Relaxed structures: Zn0.125Cd0.875Se/Hg0.0625Cd0.9375Se on Zn0.25Cd0.75Se(001)

Each layer is strained to the substrate's lattice, and an alloy is one quasirandom cell.

Bulk Hg0.0625Cd0.9375Se, strained in its (001) plane (Hg0.0625Cd0.9375Se), relaxed in r2SCAN+rVV10:
{"group": "P-4m2", "cell": {"a": 8.482, "c": 12.593}, "sites": [["Cd", "1b", 0.5, 0.5, 0], ["Cd", "1c", 0.5, 0.5, 0.5], ["Cd", "1d", 0, 0, 0.5], ["Cd", "2g", 0, 0.5, 0.0004], ["Cd", "2g", 0, 0.5, 0.5], ["Cd", "8l", 0.25, 0.2505, 0.2503], ["Hg", "1a", 0, 0, 0], ["Se", "4j", 0, 0.25, 0.3751], ["Se", "4j", 0, 0.2518, 0.8739], ["Se", "4k", 0.2501, 0.5, 0.125], ["Se", "4k", 0.2501, 0.5, 0.6248]]}

A superlattice of the two layers (42 Cd, 2 Hg, 48 Se and 4 Zn atoms), relaxed in r2SCAN:
96
Lattice="8.4825 0 0 0 8.4825 0 0 0 37.3051" pbc="T T T"
Cd 8.449 4.226 0.741
Cd 4.274 0.025 0.764
Zn 8.453 0.037 0.778
Cd 4.279 4.218 0.759
Se 2.011 0.01 2.155
Se 6.471 0.116 2.268
Se 2.12 4.241 2.256
Se 6.368 4.127 2.371
Cd 2.11 2.097 3.781
Zn 6.388 2.099 3.771
Cd 2.102 6.394 3.761
Cd 6.379 6.389 3.758
Se 4.36 2.106 5.203
Se 8.374 2.119 5.235
Se 0 6.361 5.339
Se 4.239 6.365 5.307
Cd 4.257 0.025 6.843
Cd 4.26 4.207 6.847
Cd 8.466 0.03 6.852
Cd 8.468 4.21 6.86
Se 2.12 0.007 8.4
Se 6.361 -0.001 8.429
Se 2.116 4.237 8.428
Se 6.369 4.241 8.456
Cd 2.089 2.106 9.998
Cd 6.39 2.104 10.007
Cd 2.086 6.381 10.01
Cd 6.387 6.378 10.015
Se 4.239 2.119 11.516
Se 4.243 6.361 11.548
Se 8.481 2.011 11.621
Se 8.468 6.481 11.653
Cd 4.269 0.016 13.101
Zn 8.46 0.026 13.089
Cd 4.274 4.223 13.092
Cd 8.457 4.231 13.075
Se 2.007 0.005 14.486
Se 6.477 0.111 14.586
Se 2.121 4.239 14.597
Se 6.369 4.129 14.696
Cd 2.109 2.087 16.115
Zn 6.389 2.091 16.089
Cd 2.103 6.398 16.096
Cd 6.381 6.394 16.079
Se 4.366 2.091 17.519
Se 8.369 2.126 17.559
Se 4.246 6.377 17.632
Se 8.48 6.348 17.672
Cd 4.266 4.203 19.139
Cd 4.268 0.028 19.178
Hg 8.466 0.031 19.207
Cd 8.462 4.203 19.201
Se 2.139 4.213 20.724
Se 2.147 0.018 20.759
Se 6.342 0.006 20.809
Se 6.346 4.23 20.775
Cd 2.126 6.347 22.303
Cd 2.125 2.126 22.351
Cd 6.359 2.128 22.371
Cd 6.359 6.35 22.352
Se 0.007 2.121 23.929
Se 4.235 2.121 23.938
Se 0.015 6.358 23.905
Se 4.228 6.358 23.913
Cd 0.003 4.246 25.499
Cd 4.237 4.247 25.502
Cd 0.003 8.474 25.498
Cd 4.237 8.474 25.501
Se 2.121 4.241 27.078
Se 6.361 4.242 27.072
Se 2.121 8.481 27.083
Se 6.361 8.481 27.077
Cd 2.127 2.123 28.657
Cd 6.353 2.123 28.656
Cd 2.128 6.359 28.656
Cd 6.353 6.359 28.655
Se 0 2.144 30.221
Se 4.238 2.136 30.25
Se 0 6.339 30.215
Se 4.239 6.347 30.244
Cd 0.004 4.246 31.826
Hg 0.004 8.479 31.797
Cd 4.232 8.479 31.8
Cd 4.233 4.246 31.858
Se 2.099 4.259 33.437
Se 6.38 4.252 33.414
Se 2.128 8.467 33.4
Se 6.349 8.476 33.376
Cd 2.082 2.104 34.972
Cd 6.396 2.104 34.955
Cd 2.079 6.382 35.029
Cd 6.394 6.383 34.983
Se 4.247 2.122 36.476
Se 4.259 6.362 36.532
Se 8.472 2.005 36.592
Se 8.453 6.49 36.648
